Relaxed surfaces of LiLaMg2 (F-43m)

Miller indices refer to the conventional cell with roughly a = 7.4 Å. A slab's termination, or an adsorbate's site, needn't be the most stable one. Unless it was free, the lattice is the bulk crystal's, which may come from another functional.

A (111) slab (4 La, 4 Li and 8 Mg atoms), relaxed in r2SCAN with the first 8 atoms held:
16
Lattice="5.2668 0 0 -2.6334 4.5612 0 0 0 31.7664" pbc="T T F"
Li 0 3.041 12.12
Mg 2.633 1.52 13.195
Mg 0 0 14.271
La 0 3.041 15.346
Li 2.633 1.52 16.421
Mg 0 0 17.496
Mg 0 3.041 18.571
La 2.633 1.52 19.646
Li 0 0 7.871
Mg 0 3.041 9.179
Mg 2.633 1.52 9.485
La 0 0 11.03
Li 0 0 20.747
Mg 0 3.041 21.836
Mg 2.633 1.52 22.832
La 0 0 23.979

A (111) slab (8 La, 8 Li and 16 Mg atoms), relaxed in r2SCAN with the first 18 atoms held:
32
Lattice="5.2668 0 0 0 9.1224 0 0 0 32.8414" pbc="T T F"
Li 0 3.041 12.12
Li 2.633 7.602 12.12
Mg 2.633 1.52 13.195
Mg 0 6.082 13.195
Mg 0 0 14.271
Mg 2.633 4.561 14.271
La 0 3.041 15.346
La 2.633 7.602 15.346
Li 2.633 1.52 16.421
Li 0 6.082 16.421
Mg 0 0 17.496
Mg 2.633 4.561 17.496
Mg 0 3.041 18.571
Mg 2.633 7.602 18.571
La 2.633 1.52 19.646
La 0 6.082 19.646
Li 0 0 20.721
Li 2.633 4.561 20.721
Li 0 9.121 7.861
Mg 0 3.023 9.201
Mg 2.633 7.611 9.2
Mg 2.633 1.481 9.54
Mg 0 6.109 9.664
La 0 0.008 11.03
La 2.633 4.553 11.038
Mg 0 3.054 21.791
Mg 2.633 7.54 21.759
Mg 2.633 1.332 22.731
Mg 0 6.192 23.055
La 2.633 4.243 23.93
La 0 0.315 24.004
Li 2.633 7.51 24.675

A (110) slab (6 La, 6 Li and 12 Mg atoms), relaxed in r2SCAN:
24
Lattice="5.2668 0 0 0 7.4484 0 0 0 28.8071" pbc="T T F"
Mg 0 3.841 7.715
La 2.633 1.902 7.823
Li 0 7.324 7.818
Mg 2.633 5.494 8.196
Mg 0 1.89 10.383
La 0 5.573 10.442
Mg 2.633 0.091 10.47
Li 2.633 3.626 10.523
Li 0 0.04 13.066
La 2.633 1.877 13.128
Mg 0 3.712 13.075
Mg 2.633 5.598 13.061
Mg 0 1.874 15.746
Li 2.633 3.764 15.741
La 0 5.601 15.679
Mg 2.633 7.436 15.732
Mg 0 3.815 18.337
Li 0 7.35 18.285
La 2.633 1.848 18.365
Mg 2.633 5.614 18.424
Mg 0 1.77 20.611
Li 2.633 3.599 20.989
La 0 5.626 20.984
Mg 2.633 0.117 21.092

A (100) slab (4 La, 4 Li and 8 Mg atoms), relaxed in r2SCAN with the first 8 atoms held:
16
Lattice="5.2668 0 0 0 5.2668 0 0 0 28.6748" pbc="T T F"
La 2.633 0 11.544
Mg 0 2.633 11.544
Li 0 0 13.406
Mg 2.633 2.633 13.406
Mg 2.633 0 15.268
La 0 2.633 15.268
Mg 0 0 17.131
Li 2.633 2.633 17.131
La 0 2.633 7.762
Mg 2.633 0 8.062
Mg 0 0 9.683
Li 2.633 2.633 9.714
La 2.633 0 18.896
Mg 0 2.633 18.949
Mg 2.633 2.633 20.947
Li 0 0 21.171

A (331) slab (7 La, 7 Li and 14 Mg atoms), relaxed in r2SCAN with the first 10 atoms held:
28
Lattice="5.2668 0 0 2.6334 11.4788 0 0 0 27.1743" pbc="T T F"
Mg 2.633 6.646 11.665
Mg 5.267 4.833 12.092
La 2.633 3.021 12.519
Li 5.267 1.208 12.946
Mg 5.267 10.875 13.374
Mg 2.633 9.062 13.801
La 5.267 7.25 14.228
Li 2.633 5.437 14.655
Mg 5.267 3.625 15.082
Mg 2.633 1.812 15.51
Li 5.267 0.009 7.863
Mg 2.633 7.906 8.626
Mg 5.267 9.539 8.672
La 5.267 6.026 9.112
Li 2.633 4.138 9.579
Mg 2.634 0.848 9.903
Mg 5.267 2.433 10.206
La 2.633 10.3 10.821
Li 5.266 8.366 11.34
La 2.633 11.423 15.961
Li 5.267 9.567 16.309
Mg 2.633 7.833 16.818
Mg 5.267 5.983 17.108
La 2.633 4.288 17.672
Li 5.267 2.245 18.112
Mg 2.633 0.361 18.229
Mg 2.633 10.374 19.004
La 5.267 8.303 19.266

A (210) slab (14 La, 14 Li and 28 Mg atoms), relaxed in r2SCAN:
56
Lattice="7.4484 0 0 0 16.6552 0 0 0 27.2987" pbc="T T F"
Li 0.091 5.485 7.762
Mg 3.688 5.388 7.933
La 5.484 2.623 8.724
La 1.784 11.085 8.787
Mg 1.907 2.763 8.945
Mg 5.66 10.867 9.024
Li 0.197 0.002 9.234
Mg 3.571 16.615 9.243
Mg 0.005 8.264 9.288
Li 3.736 8.267 9.255
La 5.599 14.12 10.218
Mg 5.604 5.813 10.411
La 1.843 5.814 10.523
Mg 1.889 14.139 10.516
Mg 7.377 3.309 11.199
Mg 3.72 11.688 11.244
Li 3.764 3.35 11.251
Li 7.436 11.737 11.296
Mg 5.566 0.801 11.819
La 1.873 0.828 11.858
La 5.614 9.151 11.89
Mg 1.857 9.196 11.957
Li 3.807 15 12.836
Mg 7.382 15.007 12.818
Mg 3.749 6.732 12.928
Li 7.411 6.724 12.953
Mg 1.837 4.164 13.649
La 5.559 4.164 13.649
La 1.825 12.491 13.649
Mg 5.575 12.491 13.649
Li 7.411 1.604 14.346
Mg 3.749 1.596 14.371
Li 3.807 9.983 14.463
Mg 7.382 9.976 14.48
Mg 1.857 15.787 15.342
La 1.873 7.5 15.441
La 5.614 15.832 15.409
Mg 5.566 7.527 15.479
Li 3.764 4.977 16.047
Li 7.436 13.246 16.002
Mg 7.377 5.018 16.1
Mg 3.72 13.295 16.054
La 1.843 2.514 16.775
Mg 1.889 10.844 16.783
Mg 5.604 2.514 16.888
La 5.599 10.863 17.08
Mg 0.005 0.063 18.011
Li 3.736 0.061 18.043
Li 0.197 8.326 18.064
Mg 3.571 8.368 18.055
Mg 5.66 14.116 18.274
Mg 1.907 5.564 18.354
La 1.784 13.898 18.512
La 5.484 5.704 18.575
Mg 3.688 2.939 19.366
Li 0.091 2.843 19.537

A (310) slab (9 La, 9 Li and 18 Mg atoms), relaxed in r2SCAN:
36
Lattice="7.4484 0 0 0 11.777 0 0 0 25.0616" pbc="T T F"
Li 3.928 1.594 7.664
Mg 7.312 1.436 7.89
La 5.496 7.385 7.884
Mg 1.929 7.184 8.136
Li 7.429 4.557 8.708
Mg 3.764 4.609 8.782
La 1.862 10.586 8.892
Mg 5.59 10.694 9.207
Mg 1.897 2.311 10.183
Mg 7.441 8.309 10.233
Li 3.697 8.366 10.292
La 5.55 2.319 10.396
La 1.882 5.85 11.222
Mg 5.58 5.902 11.265
Mg 3.61 11.733 11.408
Li 0.108 11.762 11.412
Mg 0.092 3.533 12.531
Li 3.609 3.533 12.531
Mg 1.828 9.422 12.531
La 5.566 9.422 12.531
Li 0.108 7.081 13.649
Mg 3.61 7.11 13.653
La 1.882 1.217 13.839
Mg 5.58 1.164 13.796
La 5.55 4.747 14.665
Li 3.697 10.477 14.769
Mg 7.441 10.534 14.829
Mg 1.897 4.755 14.878
Mg 5.59 8.149 15.855
La 1.862 8.258 16.17
Mg 3.764 2.457 16.28
Li 7.429 2.509 16.353
Mg 1.929 11.659 16.925
Mg 7.312 5.63 17.172
La 5.496 11.458 17.178
Li 3.928 5.472 17.398
